Relaxed structures from a DFT study of Si2Cl6 adsorbed on bare Ta(110)

They can include metastable forms and reference structures, such as a clean host or a free molecule. Learned potentials proposed many of the starting structures, and made any amorphous part.

A slab (Cl6Si2Ta64), relaxed in vdW-DF2 with the first 32 atoms held:
72
Lattice="11.7143 0 0 -3.9048 11.0444 0 0 0 28.7476" pbc="T T F"
Ta 0.976 1.381 5.134
Ta 3.905 1.381 5.134
Ta 6.834 1.381 5.134
Ta 9.762 1.381 5.134
Ta 0 4.142 5.134
Ta 2.928 4.142 5.134
Ta 5.857 4.142 5.134
Ta 8.786 4.142 5.134
Ta -0.976 6.902 5.134
Ta 1.953 6.902 5.134
Ta 4.881 6.902 5.134
Ta 7.809 6.902 5.134
Ta -1.953 9.663 5.134
Ta 0.976 9.663 5.134
Ta 3.905 9.663 5.134
Ta 6.834 9.663 5.134
Ta 0 0 7.525
Ta 2.928 0 7.525
Ta 5.857 0 7.525
Ta 8.786 0 7.525
Ta -0.976 2.761 7.525
Ta 1.953 2.761 7.525
Ta 4.881 2.761 7.525
Ta 7.809 2.761 7.525
Ta -1.953 5.523 7.525
Ta 0.976 5.523 7.525
Ta 3.905 5.523 7.525
Ta 6.834 5.523 7.525
Ta -2.928 8.283 7.525
Ta 0 8.283 7.525
Ta 2.928 8.283 7.525
Ta 5.857 8.283 7.525
Ta 6.852 1.403 9.846
Ta 8.78 4.123 9.834
Ta 0.975 1.395 9.885
Ta 9.757 1.377 9.857
Ta 2.931 4.128 9.91
Ta 5.858 4.143 9.87
Ta -0.989 6.88 9.893
Ta 4.886 6.888 9.865
Ta 7.808 6.904 9.898
Ta 0.996 9.684 9.881
Ta 6.828 9.656 9.892
Ta 3.899 1.372 9.965
Ta 0.001 4.151 9.953
Ta 1.951 6.897 9.964
Ta -1.956 9.673 9.963
Ta 3.909 9.659 9.96
Ta 5.963 0.128 12.128
Ta 11.651 0.058 12.143
Ta 0.003 8.292 12.145
Ta 1.935 2.747 12.243
Ta 7.816 2.771 12.177
Ta 9.633 5.405 12.165
Ta 4.025 5.478 12.174
Ta 6.814 5.501 12.187
Ta 5.899 8.183 12.165
Ta 8.842 0.075 12.272
Ta 10.668 2.69 12.258
Ta 4.908 2.815 12.263
Ta 8.759 8.224 12.315
Ta 2.948 -0.001 12.398
Ta 0.906 5.548 12.38
Ta 2.892 8.294 12.388
Si 1.047 9.722 13.934
Si -1.101 6.892 13.977
Cl 0.385 3.539 14.235
Cl 2.706 6.294 14.244
Cl 4.814 9.366 14.216
Cl -2.793 10.138 14.227
Cl 3.467 2.034 14.268
Cl -1.081 6.874 16.096
